Relaxed surfaces of MoAsAgS (P63mc)

Miller indices refer to the conventional cell with roughly a = 3.3 Å, c = 16.1 Å. A slab's termination, or an adsorbate's site, needn't be the most stable one. Unless it was free, the lattice is the bulk crystal's, which may come from another functional.

A (0001) slab (2 Ag, 2 As, 2 Mo and 2 S atoms), relaxed in r2SCAN with the first 3 atoms held:
8
Lattice="3.2919 0 0 -1.646 2.8509 0 0 0 28.2444" pbc="T T F"
Ag 0 0 12.909
S 0 0 15.336
Mo 0 1.901 16.81
S 0 0 7.283
Mo 1.646 0.95 8.754
As 0 0 10.422
As 0 0 18.461
Ag 0 0 21.017

A (10-10) slab (8 Ag, 8 As, 8 Mo and 8 S atoms), relaxed in r2SCAN:
32
Lattice="3.2919 0 0 0 16.0916 0 0 0 25.0332" pbc="T T F"
Mo 0 8.129 7.722
S 1.646 6.444 7.986
As 1.646 9.97 8.134
S 1.646 14.742 8.106
As 1.646 1.612 8.363
Ag 1.646 12.402 8.625
Ag 1.646 4.081 8.67
Mo 0 16.062 9.292
Mo 1.646 8.002 9.965
S 0 6.529 11.023
As 0 9.629 11.024
Ag 0 12.122 11.144
S 0 14.552 11.146
As 0 1.63 11.18
Ag 0 4.114 11.187
Mo 1.646 16.036 12.104
Mo 0 7.99 12.93
Ag 1.646 12.16 13.846
Ag 1.646 4.076 13.889
S 1.646 6.506 13.888
As 1.646 9.676 13.853
As 1.646 1.583 14.01
S 1.646 14.575 14.01
Mo 0 16.048 15.068
Mo 1.646 8.016 15.741
Ag 0 4.356 16.408
Ag 0 12.126 16.364
As 0 9.658 16.67
As 0 1.924 16.9
S 0 6.696 16.927
S 0 14.49 17.047
Mo 1.646 0.084 17.311

A (10-16) slab (24 Ag, 24 As, 24 Mo and 24 S atoms), relaxed in r2SCAN with the first 32 atoms held:
96
Lattice="6.5838 0 0 3.2919 23.4846 0 0 0 24.9982" pbc="T T F"
Mo 1.646 4.845 11.197
Mo 4.938 4.845 11.197
S 1.646 7.239 11.425
S 4.938 7.239 11.425
S 3.292 18.981 11.425
S 6.584 18.981 11.425
Ag 3.292 10.978 11.611
Ag 6.584 10.978 11.611
Ag 4.938 22.721 11.611
Ag 8.23 22.721 11.611
As 3.292 3.017 11.753
As 6.584 3.017 11.753
As 4.938 14.759 11.753
As 8.23 14.759 11.753
Mo 4.938 17.279 11.848
Mo 8.23 17.279 11.848
Mo 3.292 6.921 13.15
Mo 6.584 6.921 13.15
S 3.292 9.315 13.379
S 6.584 9.315 13.379
S 4.938 21.058 13.379
S 8.23 21.058 13.379
Ag 3.292 1.313 13.564
Ag 6.584 1.313 13.564
Ag 4.938 13.055 13.564
Ag 8.23 13.055 13.564
As 1.646 5.093 13.706
As 4.938 5.093 13.706
As 3.292 16.836 13.706
As 6.584 16.836 13.706
Mo 3.292 19.356 13.801
Mo 6.584 19.356 13.801
As 3.297 23.238 5.734
As 6.233 11.822 6.426
As 2.034 11.283 6.552
Mo 1.312 0.924 7.439
Mo 5.276 0.922 7.437
S 1.658 3.204 7.406
S 4.927 3.202 7.402
S 3.314 14.894 7.466
S 6.641 15.023 7.464
Mo 8.196 13.249 7.926
Ag 3.302 21.693 7.903
Mo 5.056 13.305 7.951
As 6.586 23.003 8.137
Ag 5.192 10.483 8.539
Ag 4.634 19.389 8.588
Ag 8.534 19.402 8.595
Ag 1.637 10.5 9.033
Mo 3.294 2.728 9.183
Mo 6.584 2.852 9.198
S 3.292 5.135 9.455
S 6.583 5.236 9.468
S 4.927 16.97 9.456
S 8.234 16.978 9.458
As 3.356 12.677 9.726
Ag 3.514 8.686 9.798
As 6.624 12.749 9.834
Ag 6.579 21.018 9.827
As 1.534 0.937 9.87
As 5.054 0.934 9.867
Ag 6.567 8.564 9.899
Mo 3.279 15.253 9.89
Mo 6.591 15.276 9.899
Mo 1.644 9.001 15.142
Mo 4.94 8.998 15.133
S 1.648 11.373 15.102
S 3.293 23.042 15.054
S 6.578 23.043 15.053
S 4.934 11.412 15.245
Ag 4.94 3.243 15.42
Ag 6.624 14.827 15.398
Ag 3.249 14.896 15.442
Ag 1.645 3.016 15.451
As 3.292 7.167 15.706
As 6.585 7.163 15.705
As 4.936 18.956 15.715
As 8.23 18.985 15.717
Mo 4.938 21.487 15.743
Mo 8.225 21.506 15.791
Mo 3.159 11.342 16.832
Mo 6.713 11.347 16.826
Ag 5.022 16.658 16.8
Ag 8.139 16.699 16.836
Ag 3.118 4.911 16.909
Ag 6.759 4.91 16.913
Mo 0.342 0.326 17.151
Mo 2.944 0.326 17.15
S 4.936 1.786 17.347
S 3.226 13.487 17.502
S 6.649 13.481 17.52
As 4.94 9.597 17.667
As 1.639 9.524 17.797
As 3.344 21.473 17.843
As 6.529 21.47 17.842
S 1.644 2.161 17.964

A (10-12) slab (8 Ag, 8 As, 8 Mo and 8 S atoms), relaxed in r2SCAN with the first 11 atoms held:
32
Lattice="3.2919 0 0 0 17.0719 0 0 0 26.1393" pbc="T T F"
As 0 7.242 11.834
As 1.646 15.778 11.834
Mo 0 13.899 12.176
Ag 1.646 1.051 12.664
Ag 0 9.587 12.664
Mo 0 5.045 13.072
S 1.646 3.339 13.475
S 0 11.875 13.475
As 1.646 6.29 14.521
As 0 14.826 14.521
Mo 1.646 12.947 14.863
S 0 13.696 8.067
As 0 6.89 8.45
Ag 0 11.17 8.76
Ag 1.646 8.925 9.127
As 0 16.546 9.205
Mo 1.646 14.672 9.558
Ag 0 1.808 10.234
Mo 1.646 6.048 10.31
S 0 4.304 10.7
S 1.646 12.698 10.851
Ag 1.646 8.726 15.064
Ag 0 0.093 15.272
Mo 1.646 4.094 15.762
S 0 2.375 15.989
S 1.646 10.894 16.205
Mo 0 12.228 17.296
As 1.646 14.094 17.255
As 0 5.404 17.362
Ag 1.646 16.552 17.816
Mo 0 3.074 18.114
S 1.646 1.629 19

A (10-12) slab (8 Ag, 8 As, 8 Mo and 8 S atoms), relaxed in r2SCAN with the first 11 atoms held:
32
Lattice="3.2919 0 0 0 17.0719 0 0 0 26.1393" pbc="T T F"
As 0 7.242 11.834
As 1.646 15.778 11.834
Mo 0 13.899 12.176
Ag 1.646 1.051 12.664
Ag 0 9.587 12.664
Mo 0 5.045 13.072
S 1.646 3.339 13.475
S 0 11.875 13.475
As 1.646 6.29 14.521
As 0 14.826 14.521
Mo 1.646 12.947 14.863
S 0 13.705 8.075
As 0 6.905 8.459
Ag 0 11.171 8.793
Ag 1.646 8.932 9.166
As 0 16.555 9.207
Mo 1.646 14.675 9.563
Ag 0 1.804 10.255
Mo 1.646 6.047 10.313
S 0 4.303 10.702
S 1.646 12.7 10.859
Ag 1.646 8.732 15.066
Ag 0 0.087 15.286
Mo 1.646 4.091 15.762
S 0 2.367 15.988
S 1.646 10.867 16.275
Mo 0 12.374 17.082
As 1.646 14.234 17.32
As 0 5.388 17.362
Ag 1.646 16.691 17.854
Mo 0 3.062 18.116
S 1.646 1.701 19.15

A (0001) slab (8 Ag, 8 As, 8 Mo and 8 S atoms), relaxed in r2SCAN with the first 12 atoms held:
32
Lattice="3.2919 0 0 0 11.4035 0 0 0 28.2444" pbc="T T F"
Ag 0 0 12.909
Ag 1.646 2.851 12.909
Ag 0 5.702 12.909
Ag 1.646 8.553 12.909
S 0 0 15.336
S 1.646 2.851 15.336
S 0 5.702 15.336
S 1.646 8.553 15.336
Mo 0 1.901 16.81
Mo 1.646 4.751 16.81
Mo 0 7.602 16.81
Mo 1.646 10.453 16.81
S 0 0.001 7.241
S 0 5.703 7.242
S 1.646 2.831 7.297
S 1.646 8.532 7.298
Mo 0 3.845 8.741
Mo 0 9.548 8.741
Mo 1.646 0.901 8.755
Mo 1.646 6.602 8.756
As 1.646 2.848 10.398
As 0 5.698 10.444
As 1.646 8.55 10.398
As 0 11.4 10.443
As 0 0.027 18.427
As 1.646 2.869 18.505
As 0 5.671 18.512
As 1.646 8.509 18.515
Ag 1.646 10.448 20.341
Ag 0 1.416 20.706
Ag 0 4.261 20.713
Ag 1.646 2.827 22.45
